Relaxed point defects in As2O5 (P21/c)

Each is one defect in a periodic cell, named by the atoms that it adds and removes. Nearby atoms may have rearranged, and its site needn't be the most stable one. Unless it was free, the lattice is the bulk crystal's, which may come from another functional.

One interstitial H atom (As32HO80, charge +1), loosely relaxed in r2SCAN:
113
Lattice="-6.0408 6.7898 -7.6409 -6.0408 -6.7898 -7.6409 -6.2741 6.7898 7.6283" pbc="T T T"
O -11.788 1.086 -13.265
O -10.675 -1.102 -11.385
O -10.463 2.831 -11.406
As -13.683 2.516 -10.618
O -10.92 0.859 -9.993
O -8.857 -0.604 -9.572
As -10.582 2.55 -9.566
As -10.681 -0.845 -9.55
O -8.748 2.322 -9.468
O -12.413 2.786 -9.528
O -10.34 4.259 -9.128
As -7.585 -0.894 -8.487
As -13.726 5.927 -8.503
As -7.58 5.935 -8.471
O -10.806 -0.566 -7.707
O -10.571 2.288 -7.742
O -10.913 6.235 -7.723
O -16.946 6.279 -7.716
O -7.432 0.553 -7.591
O -13.834 4.516 -7.571
O -7.653 4.515 -7.56
O -7.682 -2.295 -7.542
As -10.66 0.879 -6.811
O -14.077 2.534 -6.2
O -7.885 2.54 -6.183
O -7.937 -4.252 -6.141
O -15.669 4.458 -5.878
O -5.837 -2.802 -5.754
O -9.489 -2.299 -5.791
As -7.569 0.846 -5.751
O -5.823 4.035 -5.8
O -9.481 4.462 -5.841
O -9.383 7.339 -5.786
As -13.716 7.645 -5.76
As -7.655 -2.547 -5.715
O -9.386 0.602 -5.722
O -12.022 3.939 -5.696
As -13.837 4.24 -5.738
As -7.658 4.243 -5.731
O -15.548 7.4 -5.718
As -7.57 7.638 -5.742
O -11.897 7.863 -5.67
O -11.88 1.075 -5.647
O -5.738 1.082 -5.646
O -7.31 -0.856 -5.305
O -13.477 5.931 -5.336
O -7.327 5.937 -5.297
As -4.562 -2.518 -4.668
As -10.699 4.264 -4.688
As -4.568 4.284 -4.678
O -7.762 -2.829 -3.873
O -7.569 1.108 -3.925
O -14.081 3.963 -3.922
O -7.747 3.957 -3.891
O -13.71 7.897 -3.935
O -7.613 7.894 -3.908
O -10.442 2.847 -3.779
O -4.456 2.836 -3.787
O -10.791 -1.155 -3.656
O -4.623 -1.109 -3.736
O -10.771 5.65 -3.727
O -10.423 9.655 -3.72
As -13.819 2.536 -3.021
As -7.64 2.512 -2.986
As -13.822 9.306 -3.011
O -11.051 0.909 -2.401
O -4.872 0.859 -2.375
O -11.06 7.59 -2.42
O -6.476 -1.065 -2.026
As -10.677 2.58 -1.96
O -12.494 2.884 -2.019
O -12.63 5.689 -2.014
O -6.469 5.718 -2.009
As -10.693 9.212 -1.97
O -12.473 9.625 -2.014
As -4.653 -0.842 -1.912
As -10.816 -0.732 -1.9
O -8.991 -0.658 -1.946
O -2.827 -0.555 -1.882
As -4.547 2.55 -1.941
O -6.374 2.77 -1.886
As -10.816 5.904 -1.905
O -8.874 2.304 -1.835
O -2.716 2.335 -1.85
O -9.008 6.259 -1.837
O -8.88 9.143 -1.806
O -10.416 4.251 -1.465
O -4.31 4.252 -1.497
O -10.545 11.032 -1.349
As -7.676 5.914 -0.841
H -10.503 10.992 -0.362
O -10.746 2.293 -0.127
O -4.526 2.287 -0.114
O -11.047 6.215 -0.08
O -10.737 9.007 -0.149
O -7.581 0.58 0.033
O -7.441 7.351 0.048
O -1.309 0.578 0.063
O -7.746 4.51 0.1
As -4.637 0.879 0.812
As -10.801 7.62 0.84
As -10.786 0.929 0.861
O -8.028 2.544 1.464
O -9.615 4.467 1.799
O -9.474 7.329 1.84
As -7.804 4.249 1.924
As -7.649 7.638 1.869
O -5.977 3.924 1.996
O -7.413 5.929 2.339
As -4.664 4.27 2.992
O -7.693 7.913 3.691
O -8.014 3.96 3.756
O -6.567 5.747 5.655

One interstitial H atom (As32HO80, charge -1), loosely relaxed in r2SCAN:
113
Lattice="-6.0408 6.7898 -7.6409 -6.0408 -6.7898 -7.6409 -6.2741 6.7898 7.6283" pbc="T T T"
O -11.876 0.995 -13.297
O -10.631 -1.106 -11.388
O -10.489 2.853 -11.374
As -13.705 2.527 -10.592
O -10.928 0.847 -9.988
As -10.669 -0.856 -9.552
O -8.857 -0.582 -9.543
O -8.771 2.307 -9.483
As -10.6 2.541 -9.546
O -12.421 2.767 -9.507
O -10.361 4.23 -9.083
As -7.567 -0.874 -8.478
As -7.607 5.922 -8.476
As -13.674 5.951 -8.451
O -10.817 -0.581 -7.705
O -10.578 2.258 -7.722
O -10.621 6.22 -7.673
O -17.231 6.468 -7.697
O -7.421 0.565 -7.57
O -7.66 -2.279 -7.544
O -13.731 4.521 -7.539
O -7.651 4.506 -7.545
As -10.667 0.852 -6.79
O -15.219 6.992 -6.424
O -14.066 2.528 -6.212
O -7.899 2.533 -6.153
O -7.913 -4.235 -6.138
O -15.663 4.446 -5.887
O -9.491 -2.295 -5.784
O -5.842 4.03 -5.764
O -9.5 4.442 -5.831
As -13.625 7.591 -5.843
O -5.845 -2.794 -5.734
As -7.673 -2.55 -5.701
O -9.382 0.581 -5.719
As -7.563 0.846 -5.725
As -13.838 4.245 -5.733
As -7.666 4.243 -5.715
As -7.59 7.625 -5.721
O -11.889 1.025 -5.63
O -5.738 1.07 -5.636
O -12.045 3.8 -5.553
O -9.417 7.467 -5.616
O -11.85 7.904 -5.587
O -7.31 -0.856 -5.292
O -13.322 5.89 -5.309
O -7.421 5.914 -5.247
As -4.567 -2.505 -4.661
As -4.552 4.273 -4.69
As -10.689 4.26 -4.647
O -13.895 7.875 -4.008
O -7.776 -2.818 -3.854
O -7.569 1.105 -3.893
O -7.737 3.944 -3.866
O -14.199 3.956 -3.93
O -7.604 7.908 -3.871
O -10.32 2.848 -3.77
O -4.479 2.83 -3.771
O -10.782 5.7 -3.758
O -10.765 -1.102 -3.655
O -4.639 -1.107 -3.723
O -10.48 9.67 -3.734
As -13.852 2.536 -3.055
As -13.843 9.266 -3.034
As -7.645 2.511 -2.949
O -10.997 0.886 -2.452
O -11.025 7.682 -2.369
O -4.869 0.845 -2.328
O -12.475 2.96 -2.191
O -6.43 -1.113 -1.981
O -2.804 -0.687 -1.991
As -10.68 2.56 -1.969
O -6.45 5.689 -2.009
O -12.637 5.763 -2.033
O -12.539 9.608 -2.002
As -4.619 -0.859 -1.884
As -4.546 2.537 -1.918
O -6.359 2.778 -1.87
As -10.807 5.973 -1.932
O -8.978 6.291 -1.87
As -10.704 9.393 -1.921
As -10.851 -0.76 -1.771
O -8.985 -0.514 -1.763
O -8.851 2.338 -1.768
O -2.713 2.307 -1.85
O -8.887 9.194 -1.778
O -10.417 4.301 -1.56
O -4.277 4.244 -1.496
O -10.538 11.095 -1.382
As -7.675 5.913 -0.86
O -10.923 2.356 -0.244
O -4.519 2.286 -0.086
O -11.027 6.234 -0.091
O -10.775 9.082 -0.107
O -7.057 0.548 0.007
O -7.426 7.34 0.042
O -1.633 0.565 0.074
O -7.771 4.512 0.083
As -10.817 7.664 0.809
As -4.597 0.886 0.866
As -10.699 1.118 0.948
O -8.014 2.512 1.428
O -9.616 4.453 1.803
O -9.493 7.342 1.813
H -10.205 2.12 1.925
As -7.792 4.227 1.909
As -7.672 7.631 1.861
O -5.964 3.978 1.96
O -7.467 5.922 2.333
As -4.673 4.321 3.02
O -8.001 3.925 3.725
O -7.74 7.904 3.674
O -6.612 5.787 5.634
